Relaxed point defects in CdLi4Te3 (C2221)

Each is one defect in a periodic cell, named by the atoms that it adds and removes. Nearby atoms may have rearranged, and its site needn't be the most stable one. Unless it was free, the lattice is the bulk crystal's, which may come from another functional.

Sb in place of one Te atom (Cd8Li32SbTe23, charge +1), loosely relaxed in r2SCAN+rVV10:
64
Lattice="-9.6865 -3.2749 -6.5186 9.6865 3.2749 -6.5186 0 -13.0995 0" pbc="T T T"
Te 0.032 -4.833 -11.481
Sb -0.483 -11.46 -10.848
Li -4.706 -13.179 -9.819
Li -4.713 -9.818 -9.822
Li -1.521 -8.996 -9.818
Li -4.772 -6.522 -9.81
Cd 1.507 -6.479 -9.758
Li -1.645 -3.359 -9.791
Li 1.782 -3.298 -9.844
Li 4.863 -6.64 -9.694
Cd 1.468 -0.065 -9.71
Li 1.618 -9.878 -9.621
Te -2.549 -11.55 -8.777
Te -6.419 -8.193 -8.264
Te 3.277 -11.486 -8.181
Te 3.323 -4.892 -8.24
Te 6.407 -1.59 -8.171
Te -6.464 -14.684 -8.149
Te 6.422 -8.235 -8.058
Te -3.268 -4.937 -8.1
Te 0.084 -1.973 -8.106
Te 0.185 -8.142 -7.943
Li -1.649 -9.854 -6.697
Cd -1.314 -13.194 -6.594
Li -7.975 -12.878 -6.629
Li 4.795 -3.169 -6.592
Cd 8.165 -3.237 -6.638
Li 1.764 -9.866 -6.458
Li 4.866 -9.902 -6.501
Li 4.706 -6.579 -6.546
Li -8.019 -6.51 -6.547
Li -4.853 -6.545 -6.55
Li -4.917 -3.277 -6.536
Li -1.713 -3.345 -6.503
Li 4.676 -0.063 -6.521
Li 7.939 -0.014 -6.547
Li -4.96 -13.241 -6.386
Li 7.89 -6.603 -6.445
Cd -1.584 -6.541 -6.416
Li 1.667 -3.477 -6.434
Cd 8.131 -9.846 -6.319
Li -5.508 -9.557 -6.205
Te -3.326 -8.38 -5.043
Te 6.348 -4.827 -5.046
Te -3.196 -1.586 -5.005
Te -0.005 -11.351 -4.938
Te -6.43 -4.891 -4.877
Te 6.351 1.465 -4.918
Te -6.467 -11.596 -4.757
Te 3.328 -8.221 -4.788
Te -0.079 -4.836 -4.758
Te 3.18 -1.675 -4.822
Li -1.714 -9.947 -3.291
Li 1.698 -9.832 -3.294
Li -4.685 -6.57 -3.333
Cd 1.49 -6.618 -3.255
Li -4.858 -3.254 -3.309
Cd 1.453 0.004 -3.278
Li -4.686 -13.163 -3.198
Li 1.636 -3.261 -3.209
Li -1.667 -3.165 -3.212
Li 4.765 -0.055 -3.224
Te -0.095 -8.374 -1.671
Te -0.024 -1.661 -1.554

Sb in place of one Te atom (Cd8Li32SbTe23, charge +3), loosely relaxed in r2SCAN+rVV10:
64
Lattice="-9.6865 -3.2749 -6.5186 9.6865 3.2749 -6.5186 0 -13.0995 0" pbc="T T T"
Te -0.088 -4.965 -11.391
Sb -0.79 -11.016 -10.163
Cd 1.714 -6.682 -10.082
Li -1.733 -6.685 -9.783
Li 1.666 -3.318 -9.783
Li 4.794 -0.073 -9.805
Li 2.207 -9.855 -9.728
Li 4.852 -6.615 -9.732
Li -1.609 -3.248 -9.747
Cd 1.373 0.172 -9.525
Te -0.003 -8.669 -8.646
Te -2.901 -11.567 -8.364
Te 3.182 -5.037 -8.277
Te -6.397 -14.762 -8.237
Te -6.468 -8.235 -8.17
Te 6.436 -1.665 -8.227
Te 3.439 -11.492 -8.12
Te -3.261 -4.994 -8.091
Te 0.054 -1.861 -8.087
Te 6.398 -8.055 -7.968
Cd 7.808 -10.198 -7.068
Li -7.702 -12.858 -6.775
Cd 8.091 -3.347 -6.692
Li -4.656 -13.396 -6.609
Li 1.701 -9.921 -6.575
Li -4.94 -9.793 -6.615
Li -1.64 -9.788 -6.582
Li 1.721 -3.364 -6.555
Li 4.811 -3.251 -6.641
Li 8.001 -0.13 -6.566
Li -5.023 -6.564 -6.481
Li -5.032 -3.346 -6.499
Li -1.625 -3.33 -6.54
Li 4.845 -0.082 -6.511
Cd -1.381 -13.268 -6.393
Li 4.811 -9.794 -6.411
Li -8.067 -6.623 -6.44
Li 4.589 -6.507 -6.439
Li 7.911 -6.594 -6.188
Cd -1.904 -6.291 -5.975
Te -6.129 -11.631 -4.961
Te 6.292 -4.806 -4.969
Te -0.025 -11.346 -4.915
Te -3.335 -8.35 -4.946
Te 0.153 -4.906 -4.91
Te -3.188 -1.792 -4.931
Te 3.255 -1.678 -4.893
Te 6.532 1.602 -4.928
Te 3.208 -8.225 -4.821
Te -6.615 -4.846 -4.806
Cd 1.523 -0.025 -3.37
Li 1.694 -9.899 -3.309
Li 4.917 -9.874 -3.348
Li -4.882 -6.578 -3.298
Li 4.897 -6.55 -3.31
Li -1.539 -3.371 -3.288
Li 1.759 -3.323 -3.295
Li 4.779 -3.296 -3.258
Li 4.826 -0.04 -3.32
Li -4.476 -13.178 -3.206
Li -1.663 -9.914 -3.234
Cd 1.469 -6.674 -3.13
Te 0.122 -1.814 -1.653
Te -0.043 -8.472 -1.563

Sb in place of one Te atom (Cd8Li32SbTe23, charge +2, atomic moments summing to 0.5 μB), loosely relaxed in r2SCAN+rVV10:
64
Lattice="-9.6865 -3.2749 -6.5186 9.6865 3.2749 -6.5186 0 -13.0995 0" pbc="T T T"
Te 0.126 -11.311 -11.486
Te -0.143 -4.573 -11.338
Cd 1.36 -6.541 -10.014
Li -4.736 -13.099 -9.768
Li -4.835 -9.786 -9.752
Li -1.651 -9.824 -9.809
Li 1.645 -9.712 -9.796
Li -4.652 -6.517 -9.758
Li 1.656 -3.183 -9.759
Li -1.698 -3.044 -9.683
Li 4.95 -6.341 -9.633
Cd 1.479 0.1 -9.638
Te -6.388 -14.831 -8.269
Te 3.298 -11.257 -8.26
Te 3.143 -4.944 -8.301
Te -0.03 -8.24 -8.203
Te 6.392 -1.595 -8.156
Te -3.249 -11.449 -8.126
Te -6.369 -8.085 -8.121
Te -3.19 -4.863 -8.082
Te 6.403 -8.031 -8.021
Te 0.054 -1.674 -8.038
Li -4.97 -13.095 -6.628
Li -4.805 -9.753 -6.632
Li -1.682 -9.79 -6.596
Li -4.838 -3.266 -6.561
Li 4.822 -3.314 -6.628
Li -7.99 -3.167 -6.573
Li 4.674 0.038 -6.574
Li 7.903 0.083 -6.578
Cd -1.492 -13.01 -6.488
Li 1.663 -9.654 -6.54
Li -8.081 -6.559 -6.505
Li -4.779 -6.469 -6.486
Cd -1.455 -6.511 -6.531
Li 4.589 -6.479 -6.47
Li 8.042 -6.463 -6.467
Li 1.65 -3.352 -6.489
Li -1.674 -3.242 -6.487
Cd 8.104 -9.772 -6.433
Li 4.789 -9.722 -6.427
Cd 8.051 -3.083 -6.355
Sb -7.202 -11.383 -5.681
Te 6.398 -4.917 -4.958
Te -3.277 -1.591 -4.991
Te 6.369 1.666 -4.965
Te 0.069 -11.235 -4.917
Te -3.231 -8.217 -4.902
Te -6.476 -4.84 -4.87
Te 3.307 -1.72 -4.894
Te -0.029 -4.799 -4.794
Te 3.225 -8.171 -4.742
Cd 1.562 -0.009 -3.476
Li -1.754 -10.027 -3.377
Li -4.791 -6.533 -3.284
Li -4.885 -3.216 -3.305
Li -1.681 -3.209 -3.257
Li 4.868 -0.082 -3.305
Cd 1.589 -6.436 -3.213
Li 1.745 -3.235 -3.237
Li 1.713 -9.796 -3.081
Li -4.24 -13.337 -2.949
Te 0.013 -1.61 -1.634
Te 0.382 -8.069 -1.12

Sb in place of one Te atom (Cd18Li72SbTe53, charge -1), relaxed in r2SCAN+rVV10:
144
Lattice="9.6865 9.8246 -6.5186 -9.6865 9.8246 6.5186 9.6865 9.8246 13.0373" pbc="T T T"
Li 4.979 9.813 -3.266
Li 8.028 13.094 -3.263
Te 3.267 8.204 -1.677
Te 3.263 14.747 -1.676
Te 6.405 11.476 -1.562
Te 9.691 14.619 -1.611
Li 1.66 3.271 0.002
Li 4.746 6.553 0.006
Li 1.661 9.812 0.001
Li 4.853 9.821 0.005
Cd 8.199 9.822 -0.039
Li 4.729 13.096 0.006
Li 7.961 13.098 -0.008
Li 11.363 13.078 -0.019
Li 1.66 16.407 -0.004
Li 4.845 16.379 0.015
Cd 8.189 16.373 0.002
Sb 0.001 1.863 1.627
Te 6.44 8.182 1.585
Te 0 8.293 1.631
Te 9.683 11.578 1.628
Te 6.425 14.712 1.588
Te 0.001 14.864 1.633
Te 3.292 4.913 1.686
Te 3.253 11.442 1.684
Te 12.953 14.721 1.68
Te 3.278 17.972 1.686
Cd 1.386 19.721 3.145
Li 1.733 3.208 3.221
Cd 1.503 6.518 3.25
Li -4.744 6.552 3.256
Li 4.841 6.557 3.257
Li -1.661 9.813 3.259
Li 1.717 9.813 3.26
Li 4.95 9.819 3.261
Li -4.726 13.095 3.253
Cd 1.497 13.102 3.262
Li 4.832 13.098 3.26
Li 8.026 13.094 3.256
Li 11.41 13.095 3.251
Li -1.659 16.405 3.267
Li 1.735 16.399 3.265
Li 4.95 16.372 3.253
Cd 11.19 16.373 3.259
Li 14.522 16.373 3.265
Li 4.785 19.647 3.269
Li 8.014 19.651 3.262
Te 3.254 8.201 4.845
Te -6.402 11.477 4.821
Te 3.262 14.743 4.848
Te 12.949 18.02 4.843
Te -3.263 8.202 4.936
Te -0.005 11.341 4.89
Te 6.425 11.473 4.939
Te 9.686 14.613 4.89
Te -3.26 14.746 4.938
Te 0.036 17.873 4.904
Te 6.428 18.023 4.935
Te 9.688 21.16 4.89
Te 3.277 21.291 4.866
Li 4.733 6.544 6.515
Li -4.978 9.812 6.528
Li -1.737 9.823 6.521
Li 1.654 9.818 6.518
Li 4.848 9.819 6.517
Cd 8.186 9.822 6.529
Li -4.846 13.096 6.525
Cd -1.515 13.094 6.527
Li 4.734 13.096 6.523
Li 7.964 13.096 6.527
Li 11.348 13.095 6.522
Li -1.708 16.386 6.503
Li 1.662 16.365 6.525
Li 4.854 16.374 6.513
Cd 8.184 16.375 6.521
Li 14.429 16.372 6.529
Li 7.961 19.646 6.522
Li 11.362 19.649 6.517
Li 14.591 19.645 6.512
Li 4.733 19.658 6.517
Li 4.847 22.901 6.503
Cd 8.18 22.92 6.515
Cd 17.992 19.726 6.639
Te 6.419 8.166 8.097
Te -3.27 11.441 8.108
Te 9.691 11.58 8.15
Te 6.421 14.72 8.1
Te 16.1 17.976 8.096
Te 9.697 18.138 8.139
Te 6.438 21.269 8.118
Te -0.007 8.311 8.159
Te 3.25 11.44 8.184
Te 12.947 14.714 8.191
Te 0 14.846 8.152
Te 3.268 17.989 8.201
Te 12.955 21.265 8.19
Li 1.728 9.819 9.778
Li 4.956 9.832 9.783
Li -4.752 13.089 9.801
Cd 1.505 13.094 9.78
Li 4.842 13.075 9.795
Li 8.011 13.078 9.798
Li 11.414 13.097 9.786
Li -1.661 16.375 9.775
Li 1.723 16.371 9.778
Li 4.954 16.367 9.781
Cd 11.185 16.375 9.777
Li 14.531 16.379 9.765
Cd 1.5 19.647 9.767
Li 4.839 19.644 9.78
Li 8.032 19.642 9.78
Li 11.424 19.647 9.777
Li 4.953 22.922 9.777
Cd 11.202 22.92 9.771
Li 14.533 22.921 9.772
Li 8.025 26.191 9.772
Te 6.412 11.462 11.434
Te 9.685 14.621 11.39
Te 3.255 14.755 11.357
Te 0.002 17.895 11.408
Te 9.692 21.166 11.406
Te 3.262 21.3 11.36
Te 6.429 24.567 11.449
Te 9.651 27.698 11.39
Te -3.253 14.756 11.455
Te 6.428 18.023 11.452
Li 4.752 13.088 13.015
Cd 8.183 16.344 13.046
Li -1.723 16.372 13.037
Li 1.661 16.372 13.04
Li 4.844 16.379 13.039
Li 4.736 19.643 13.037
Li 7.97 19.636 13.035
Li 4.856 22.923 13.037
Cd 8.195 22.929 13.037
Li 7.955 26.225 13.035
Li 7.954 13.036 13.076
Te 6.395 14.74 14.612
Te 6.437 21.265 14.61
Te 0.002 14.847 14.661
Te 3.248 18.001 14.713
Li 1.709 16.384 16.315
Cd 1.488 19.648 16.333
Li 4.834 19.645 16.291

Sb in place of one Te atom (Cd18Li72SbTe53, atomic moments summing to 0.4 μB), relaxed in r2SCAN+rVV10:
144
Lattice="9.6865 9.8246 -6.5186 -9.6865 9.8246 6.5186 9.6865 9.8246 13.0373" pbc="T T T"
Li 4.958 9.82 -3.276
Li 8.018 13.325 -3.246
Te 3.265 8.208 -1.673
Te 6.503 11.49 -1.66
Te 3.269 14.742 -1.682
Te 9.73 14.645 -1.594
Li 1.677 3.473 -0.035
Li 4.745 6.554 -0.003
Li 1.663 9.825 -0.003
Li 4.888 9.842 -0.035
Cd 8.223 9.811 -0.016
Li 4.767 13.09 -0.032
Li 7.992 13.097 -0.008
Li 11.375 13.073 0.01
Li 1.66 16.377 -0.005
Li 4.856 16.367 -0.006
Cd 8.175 16.392 0.009
Sb -0.023 1.723 1.642
Te 6.432 8.184 1.567
Te -0.002 8.303 1.626
Te 9.689 11.58 1.633
Te 6.437 14.706 1.563
Te 0.001 14.852 1.632
Te 3.276 4.898 1.696
Te 3.279 11.446 1.652
Te 12.955 14.717 1.68
Te 3.283 17.972 1.676
Li 1.733 9.833 3.247
Li 4.959 9.827 3.247
Cd 1.51 13.101 3.246
Li 4.84 13.096 3.248
Cd 1.485 19.648 3.223
Li 1.73 3.246 3.281
Li -4.744 6.558 3.256
Cd 1.51 6.572 3.251
Li 4.849 6.561 3.26
Li -4.88 9.84 3.282
Li -1.662 9.825 3.258
Li -4.757 13.095 3.283
Li 8.03 13.095 3.258
Li 11.415 13.099 3.262
Li -1.657 16.383 3.262
Li 1.735 16.372 3.257
Li 4.97 16.362 3.256
Cd 11.189 16.37 3.255
Li 14.522 16.372 3.261
Li 4.832 19.64 3.264
Li 8.025 19.647 3.261
Te 3.27 8.214 4.833
Te 3.269 14.743 4.836
Te 12.943 18.018 4.84
Te -3.26 8.205 4.927
Te 0.005 11.348 4.876
Te -6.495 11.483 4.902
Te 6.428 11.471 4.93
Te 9.684 14.616 4.889
Te -3.26 14.743 4.936
Te 0.024 17.874 4.897
Te 6.433 18.02 4.936
Te 9.686 21.164 4.888
Te 3.281 21.288 4.855
Li 4.733 6.547 6.515
Li -4.952 9.82 6.531
Li -1.722 9.829 6.513
Li 1.658 9.823 6.509
Li 4.855 9.823 6.513
Cd 8.178 9.818 6.517
Li -4.825 13.097 6.529
Cd -1.498 13.096 6.515
Li 4.735 13.093 6.512
Li 7.959 13.097 6.512
Li 11.343 13.096 6.517
Li -1.716 16.372 6.51
Li 1.67 16.36 6.52
Li 4.854 16.372 6.511
Cd 8.183 16.372 6.517
Li 14.412 16.368 6.524
Li 4.744 19.647 6.522
Li 7.961 19.649 6.518
Li 11.348 19.645 6.515
Li 14.545 19.639 6.509
Cd 17.884 19.65 6.536
Li 4.861 22.914 6.516
Cd 8.182 22.919 6.513
Te 6.422 8.168 8.095
Te 0.001 8.312 8.149
Te -3.256 11.446 8.101
Te 9.684 11.578 8.144
Te 6.422 14.719 8.094
Te -0.001 14.851 8.145
Te 16.101 17.984 8.091
Te 9.683 18.132 8.148
Te 6.436 21.272 8.109
Te 3.251 11.441 8.18
Te 12.94 14.708 8.207
Te 3.266 17.991 8.192
Te 12.946 21.265 8.192
Li 1.726 9.823 9.776
Li 4.941 9.818 9.766
Li -4.727 13.083 9.795
Cd 1.5 13.092 9.771
Li 4.824 13.09 9.768
Li 7.997 13.072 9.763
Li 11.386 13.098 9.775
Li -1.659 16.376 9.772
Li 1.723 16.373 9.773
Li 4.954 16.372 9.772
Cd 11.196 16.388 9.764
Li 14.524 16.372 9.776
Cd 1.509 19.642 9.775
Li 4.832 19.651 9.774
Li 8.026 19.651 9.781
Li 11.409 19.652 9.778
Li 4.957 22.92 9.781
Cd 11.184 22.92 9.774
Li 14.517 22.923 9.757
Li 8.017 26.183 9.771
Te 6.402 11.46 11.431
Te 9.641 14.634 11.371
Te -3.259 14.753 11.449
Te 3.257 14.757 11.354
Te -0.002 17.894 11.404
Te 9.68 21.172 11.414
Te 3.261 21.302 11.363
Te 9.668 27.7 11.391
Te 6.417 18.035 11.452
Te 6.42 24.57 11.462
Li 4.72 13.084 13.01
Li 7.936 13.075 13.014
Li -1.726 16.371 13.033
Li 1.654 16.376 13.037
Li 4.83 16.392 13.022
Cd 8.174 16.397 13.032
Li 4.731 19.653 13.044
Li 7.953 19.657 13.04
Li 4.849 22.922 13.043
Cd 8.18 22.929 13.043
Li 7.956 26.199 13.039
Te 6.396 14.734 14.587
Te 6.414 21.274 14.636
Te -0.003 14.847 14.66
Te 3.251 18.008 14.724
Li 1.719 16.366 16.296
Cd 1.467 19.637 16.303
